Relaxed structures: Fm-3m Al(111) on F-43m ZnS(111)A

7 cells of Al(111) on 4 of ZnS(111)A, with [3-1-2] along [10-1]; the film is strained by +2.1% and +2.1% in the plane and −1.5% along its normal. The learned potential PET-MAD placed the film on the substrate, for up to three pairs of terminations. DFT then relaxed up to 6 Å on each side of the interface, with the rest of the substrate held and the rest of the film rigid, and the same atoms of each slab alone.

The interface (Al42S32Zn32), relaxed in r2SCAN+rVV10:
106
Lattice="7.595 0 0 -3.7975 6.5775 0 0 0 50.4" pbc="T T F"
S 1.9 1.062 6.764
S -0.032 4.409 6.767
S 3.834 4.409 6.766
Zn -1.897 5.488 7.639
Zn 0.385 2.419 7.699
Zn 3.415 2.419 7.696
Zn 1.9 5.043 7.697
S -0.017 2.185 9.962
S 3.81 2.186 9.961
S -1.898 5.483 9.985
S 1.898 5.5 9.961
Zn -1.901 3.311 10.741
Zn -3.78 6.568 10.741
Zn -0.018 6.57 10.741
Zn 1.896 3.291 10.753
S 0 0 13.07
S 3.798 0 13.07
S -1.899 3.289 13.07
S 1.899 3.289 13.07
Zn 1.899 1.096 13.845
Zn 5.696 1.096 13.845
Zn 0 4.385 13.845
Zn 3.797 4.385 13.845
S 1.899 1.096 16.171
S 5.696 1.096 16.171
S 0 4.385 16.171
S 3.797 4.385 16.171
Zn 0 2.192 16.946
Zn 3.797 2.192 16.946
Zn -1.899 5.481 16.946
Zn 1.899 5.481 16.946
S 0 2.192 19.271
S 3.797 2.192 19.271
S -1.899 5.481 19.271
S 1.899 5.481 19.271
Zn 0 0 20.046
Zn 3.798 0 20.046
Zn -1.899 3.289 20.046
Zn 1.899 3.289 20.046
S 0 0 22.372
S 3.798 0 22.372
S -1.899 3.289 22.372
S 1.899 3.289 22.372
Zn 1.899 1.096 23.147
Zn 5.696 1.096 23.147
Zn 0 4.385 23.147
Zn 3.797 4.385 23.147
S 5.7 1.093 25.422
S 1.896 1.079 25.49
S -0.007 4.396 25.49
S 3.818 4.384 25.489
Zn -0.025 2.182 26.216
Zn 3.824 2.169 26.215
Zn 1.91 5.507 26.215
Zn -1.895 5.478 26.359
S 3.869 2.12 28.53
S -0.084 2.164 28.532
S 1.934 5.564 28.53
Zn 1.905 3.283 28.746
S -1.892 5.478 28.724
Zn 0.015 0.028 29.596
Zn 5.669 3.276 29.587
Zn 0.035 6.546 29.59
S 1.911 3.272 31.065
Al -0.275 0.722 32.193
Al 5.214 2.656 32.197
Al 0.789 6.436 32.192
Al -1.89 5.467 32.261
Al 2.466 1.506 32.403
Al 0.106 3.668 32.407
Al 3.155 4.644 32.401
Al 3.047 0.098 34.624
Al 5.725 1.081 34.562
Al 0.831 2.037 34.574
Al 3.547 2.952 34.571
Al -1.398 3.885 34.627
Al 1.394 4.847 34.584
Al 4.114 5.847 34.62
Al 1.383 0.465 36.88
Al 4.095 1.405 36.88
Al -0.787 2.344 36.88
Al 1.925 3.284 36.88
Al 4.638 4.224 36.88
Al -0.244 5.163 36.88
Al 2.468 6.103 36.88
Al -0.244 0.778 39.144
Al 2.468 1.718 39.144
Al 5.181 2.658 39.144
Al 0.298 3.597 39.144
Al 3.011 4.537 39.144
Al -1.872 5.476 39.144
Al 0.841 6.416 39.144
Al 3.015 0.153 41.404
Al 5.728 1.093 41.404
Al 0.845 2.032 41.404
Al 3.558 2.972 41.404
Al -1.325 3.911 41.404
Al 1.388 4.851 41.404
Al 4.1 5.791 41.404
Al 1.392 0.461 43.694
Al 4.105 1.401 43.694
Al -0.778 2.341 43.694
Al 1.935 3.28 43.694
Al 4.647 4.22 43.694
Al -0.235 5.16 43.694
Al 2.477 6.099 43.694

The strained slab of Fm-3m Al(111) alone (Al42), relaxed in r2SCAN+rVV10:
42
Lattice="7.595 0 0 -3.7975 6.5775 0 0 0 25.6" pbc="T T F"
Al -0.269 0.776 7.067
Al 2.443 1.716 7.067
Al 5.156 2.655 7.067
Al 0.273 3.595 7.067
Al 2.986 4.534 7.067
Al -1.897 5.474 7.067
Al 0.816 6.414 7.067
Al 3.004 0.148 9.377
Al 5.716 1.088 9.377
Al 0.834 2.027 9.377
Al 3.546 2.967 9.377
Al -1.336 3.907 9.377
Al 1.376 4.846 9.377
Al 4.089 5.786 9.377
Al 1.382 0.457 11.668
Al 4.095 1.397 11.668
Al -0.788 2.336 11.668
Al 1.925 3.276 11.668
Al 4.637 4.216 11.668
Al -0.245 5.155 11.668
Al 2.467 6.095 11.668
Al -0.245 0.77 13.931
Al 2.467 1.71 13.931
Al 5.18 2.65 13.931
Al 0.297 3.589 13.931
Al 3.01 4.529 13.931
Al -1.873 5.468 13.931
Al 0.84 6.408 13.931
Al 3.015 0.145 16.191
Al 5.727 1.085 16.191
Al 0.845 2.024 16.191
Al 3.557 2.964 16.191
Al -1.325 3.904 16.191
Al 1.387 4.843 16.191
Al 4.1 5.783 16.191
Al 1.392 0.453 18.481
Al 4.104 1.393 18.481
Al -0.778 2.333 18.481
Al 1.934 3.272 18.481
Al 4.647 4.212 18.481
Al -0.236 5.152 18.481
Al 2.477 6.091 18.481

The interface (Al42S32Zn32), relaxed in r2SCAN+rVV10:
106
Lattice="7.595 0 0 -3.7975 6.5775 0 0 0 50.4" pbc="T T F"
Zn -0.002 6.574 6.802
S 3.798 4.388 7.535
S 1.969 1.057 7.62
S 5.622 1.058 7.612
S 0.003 4.468 7.633
Zn -0.002 2.191 8.203
Zn 3.796 2.352 8.515
Zn -2.036 5.405 8.52
Zn 2.04 5.409 8.518
S 0 2.194 10.611
S 3.797 2.2 10.814
S -1.904 5.479 10.819
S 1.905 5.481 10.816
Zn 0.001 0.033 11.53
Zn 3.798 0.003 11.536
Zn -1.873 3.274 11.529
Zn 1.873 3.276 11.528
S 0 0 13.855
S 3.798 0 13.855
S -1.899 3.289 13.855
S 1.899 3.289 13.855
Zn 1.899 1.096 14.63
Zn 5.696 1.096 14.63
Zn 0 4.385 14.63
Zn 3.797 4.385 14.63
S 1.899 1.096 16.956
S 5.696 1.096 16.956
S 0 4.385 16.956
S 3.797 4.385 16.956
Zn 0 2.192 17.731
Zn 3.797 2.192 17.731
Zn -1.899 5.481 17.731
Zn 1.899 5.481 17.731
S 0 2.192 20.056
S 3.797 2.192 20.056
S -1.899 5.481 20.056
S 1.899 5.481 20.056
Zn 0 0 20.831
Zn 3.798 0 20.831
Zn -1.899 3.289 20.831
Zn 1.899 3.289 20.831
S 0 0 23.157
S 3.798 0 23.157
S -1.899 3.289 23.157
S 1.899 3.289 23.157
Zn 1.899 1.096 23.932
Zn 5.696 1.096 23.932
Zn 0 4.385 23.932
Zn 3.797 4.385 23.932
S 1.877 1.117 26.244
S 5.693 1.06 26.243
S 3.834 4.399 26.242
S 0.002 4.379 26.295
Zn 3.802 2.195 26.939
Zn -0.037 2.168 27.053
Zn -1.889 5.525 27.053
Zn 1.935 5.451 27.054
S 3.803 2.202 29.235
S -0.084 2.078 29.404
S 2.068 5.469 29.385
S -1.942 5.634 29.4
Zn -1.888 3.403 29.933
Zn 0.111 6.528 29.929
Zn 1.814 3.26 29.958
Al -0.479 1.551 31.95
Al 2.749 5.309 32.023
Al -2.125 6.233 31.985
Al 4.423 0.61 32.42
Al 2.209 2.447 32.418
Al 4.918 3.449 32.431
Al 0.053 4.357 32.377
Al -3.731 6.556 34.516
Al 2.767 0.887 34.617
Al 5.535 1.857 34.612
Al 0.577 2.774 34.596
Al 3.305 3.757 34.617
Al -1.567 4.721 34.593
Al 1.192 5.598 34.592
Al 6.047 0.286 36.895
Al 1.165 1.226 36.895
Al 3.877 2.166 36.895
Al -1.005 3.105 36.895
Al 1.707 4.045 36.895
Al 4.42 4.984 36.895
Al -0.463 5.924 36.895
Al 4.42 0.6 39.158
Al -0.463 1.539 39.158
Al 2.25 2.479 39.158
Al 4.962 3.418 39.158
Al 0.08 4.358 39.158
Al 2.792 5.298 39.158
Al -2.09 6.237 39.158
Al 2.797 0.914 41.418
Al 5.509 1.853 41.418
Al 0.627 2.793 41.418
Al 3.34 3.733 41.418
Al -1.543 4.672 41.418
Al 1.17 5.612 41.418
Al -3.713 6.552 41.418
Al 6.057 0.283 43.709
Al 1.174 1.222 43.709
Al 3.887 2.162 43.709
Al -0.996 3.102 43.709
Al 1.717 4.041 43.709
Al 4.429 4.981 43.709
Al -0.453 5.92 43.709
